Relaxed structures from a DFT study of one In atom on free-standing monolayer 1H-MoS2 with a vacancy of one Mo and all its six S neighbours

They can include metastable forms and reference structures, such as a clean host or a free molecule. Learned potentials proposed many of the starting structures, and made any amorphous part.

A slab (InMo26S48, net moment 1 μB), relaxed in r2SCAN+rVV10:
75
Lattice="14.2758 8.2421 0 -14.2758 8.2421 0 0 0 17" pbc="T T F"
S -1.554 4.446 6.956
S 1.552 4.446 6.956
S -4.749 4.552 6.952
S 4.747 4.552 6.953
S 7.96 4.594 6.951
S -6.371 7.333 6.952
S -3.165 7.301 6.952
S -0.001 7.288 6.951
S 3.163 7.301 6.952
S 6.369 7.333 6.951
S -9.645 7.356 6.952
S 9.643 7.356 6.952
S -11.244 9.99 6.953
S 11.242 9.99 6.952
S -7.96 10.076 6.952
S -4.74 10.091 6.951
S -1.565 10.1 6.954
S 1.563 10.1 6.954
S 4.738 10.091 6.951
S 7.958 10.076 6.952
S 6.314 12.836 6.951
S -3.08 12.913 6.953
S 3.078 12.913 6.954
S -0.001 13.021 6.953
In -0.002 0.01 8.497
Mo -1.468 2.638 8.501
Mo 1.466 2.638 8.501
Mo 4.711 2.718 8.5
Mo -3.156 5.446 8.5
Mo -0.001 5.423 8.5
Mo 3.154 5.446 8.5
Mo -6.355 5.491 8.499
Mo 6.353 5.491 8.499
Mo -11.252 8.18 8.501
Mo -7.982 8.25 8.5
Mo -4.759 8.242 8.499
Mo -1.578 8.236 8.499
Mo 1.576 8.236 8.499
Mo 4.757 8.242 8.499
Mo 7.98 8.249 8.5
Mo 11.25 8.18 8.501
Mo -6.343 10.998 8.499
Mo -3.14 11.029 8.499
Mo 3.138 11.029 8.5
Mo 6.341 10.998 8.499
Mo 9.563 10.96 8.5
Mo -0.001 11.06 8.499
Mo -4.703 13.767 8.499
Mo 4.701 13.768 8.5
Mo -1.575 13.914 8.5
Mo 1.573 13.914 8.501
S -1.555 4.447 10.045
S 1.553 4.447 10.045
S -4.75 4.552 10.047
S 4.748 4.553 10.046
S 7.96 4.594 10.048
S -6.371 7.333 10.047
S -3.166 7.301 10.047
S -0.001 7.288 10.048
S 3.163 7.301 10.047
S 6.369 7.333 10.047
S -9.643 7.356 10.049
S 9.641 7.355 10.048
S -11.243 9.991 10.049
S 11.241 9.99 10.049
S -7.959 10.077 10.047
S -4.74 10.091 10.047
S -1.565 10.1 10.044
S 1.563 10.1 10.044
S 4.738 10.091 10.048
S 7.957 10.076 10.047
S 6.314 12.836 10.048
S -3.081 12.912 10.046
S 3.079 12.912 10.047
S -0.001 13.02 10.048
